Relaxed structures: In0.125Ga0.875Sb/In0.0625Al0.9375As0.5Sb0.5 on GaSb(001)

Each layer is strained to the substrate's lattice, and an alloy is one quasirandom cell.

Bulk In0.0625Al0.9375As0.5Sb0.5, strained in its (001) plane (15 Al, 8 As, 1 In and 8 Sb atoms), relaxed in r2SCAN+rVV10:
32
Lattice="8.6394 0 0 0 8.6394 0 0 0 11.5011" pbc="T T T"
Al 4.331 4.314 0.494
Al 4.423 0.013 0.597
Al 8.636 4.186 0.589
In 8.53 0.109 0.714
Sb 2.196 4.273 2.094
Sb 6.448 4.285 2.102
Sb 2.277 0.029 2.172
As 6.334 0.037 2.167
Al 6.448 6.59 3.502
Al 6.344 2.054 3.615
Al 2.169 6.457 3.618
Al 2.298 2.167 3.733
As 4.364 2.128 5.123
Sb 8.605 2.127 5.083
Sb 4.352 6.494 5.122
Sb 8.592 6.518 5.092
Al 4.442 4.197 6.489
Al 4.333 0.109 6.593
Al 8.503 4.317 6.589
Al 8.634 0.012 6.693
Sb 2.198 4.301 7.937
As 2.199 0.043 7.962
As 6.449 0.033 7.972
As 6.426 4.289 7.969
Al 6.359 6.483 9.235
Al 6.458 2.161 9.324
Al 2.302 6.597 9.322
Al 2.185 2.069 9.41
As 8.615 2.206 10.618
Sb 8.624 6.428 10.65
As 4.353 2.129 10.713
As 4.362 6.518 10.723

A superlattice of the two layers (22 Al, 10 As, 20 Ga, 6 In and 38 Sb atoms), relaxed in r2SCAN:
96
Lattice="8.6394 0 0 0 8.6394 0 0 0 35.9044" pbc="T T T"
Ga 4.29 0.063 0.809
Ga 4.32 4.249 0.817
Ga 8.633 4.329 0.825
In 0.03 8.632 0.861
Sb 6.475 4.383 2.322
Sb 2.16 4.302 2.365
Sb 6.377 8.56 2.383
Sb 2.262 0.019 2.482
Ga 2.193 6.451 3.927
Ga 6.445 6.457 3.934
Ga 2.176 2.189 3.968
In 6.477 2.168 3.968
Sb 0.001 6.477 5.433
Sb 4.318 6.459 5.491
Sb 0.092 2.159 5.558
Sb 4.239 2.171 5.576
Ga 0.015 4.347 7.017
Ga 4.309 4.336 7.035
Ga 0.017 8.609 7.017
Ga 4.305 8.617 7.032
Sb 2.171 4.337 8.54
Sb 6.473 4.324 8.521
Sb 6.486 8.636 8.539
Sb 2.157 8.623 8.56
Ga 2.176 2.174 10.051
Ga 6.468 2.175 10.055
Ga 2.175 6.468 10.055
Ga 6.466 6.466 10.057
Sb 0.006 2.247 11.544
Sb 0.017 6.399 11.525
Sb 4.318 2.155 11.61
Sb 4.305 6.487 11.584
Ga 0.037 4.336 13.138
Ga 4.299 4.339 13.105
In 0.024 8.631 13.147
Ga 4.304 8.622 13.135
Sb 6.471 4.408 14.579
Sb 2.188 4.325 14.702
Sb 6.39 8.548 14.703
Sb 2.256 8.638 14.784
In 6.444 2.199 16.235
Ga 6.454 6.437 16.242
Ga 2.218 2.176 16.262
Ga 2.192 6.466 16.277
Sb 8.627 6.414 17.748
Sb 0.088 2.229 17.784
Sb 4.34 6.473 17.825
Sb 4.253 2.161 17.918
In 8.567 0.007 19.429
Al 0.017 4.315 19.365
Al 4.311 4.342 19.381
Al 4.396 8.616 19.414
As 6.368 0.024 20.904
Sb 2.168 4.318 20.928
Sb 6.478 4.306 20.891
Sb 2.256 8.633 20.975
Al 6.453 6.605 22.279
Al 6.373 2.045 22.356
Al 2.277 2.164 22.489
Al 2.166 6.467 22.459
As 4.369 2.125 23.841
Sb 8.603 2.123 23.845
Sb 4.368 6.498 23.9
Sb 8.576 6.522 23.878
Al 4.444 4.185 25.225
Al 4.337 0.12 25.329
Al 8.494 4.31 25.338
Al 8.629 0.017 25.445
As 2.198 0.047 26.68
As 6.447 0.038 26.694
Sb 2.196 4.298 26.664
As 6.421 4.282 26.7
Al 6.359 6.489 27.937
Al 6.457 2.153 28.03
Al 2.298 6.604 28.029
Al 2.179 2.062 28.121
As 8.604 2.194 29.314
As 4.355 2.114 29.388
Sb 8.617 6.433 29.352
As 4.364 6.531 29.405
Al 4.333 4.309 30.617
Al 4.43 0.018 30.783
Al 8.622 4.176 30.763
In 8.508 0.11 30.921
Sb 2.217 4.252 32.197
Sb 6.414 4.281 32.238
Sb 2.278 0.045 32.33
As 6.315 0.044 32.389
Al 2.182 6.433 33.685
Al 6.418 6.552 33.662
Al 6.303 2.099 33.799
Al 2.324 2.189 33.872
Sb 8.626 6.409 35.124
Sb 8.619 2.232 35.152
As 4.332 2.16 35.33
Sb 4.296 6.469 35.254
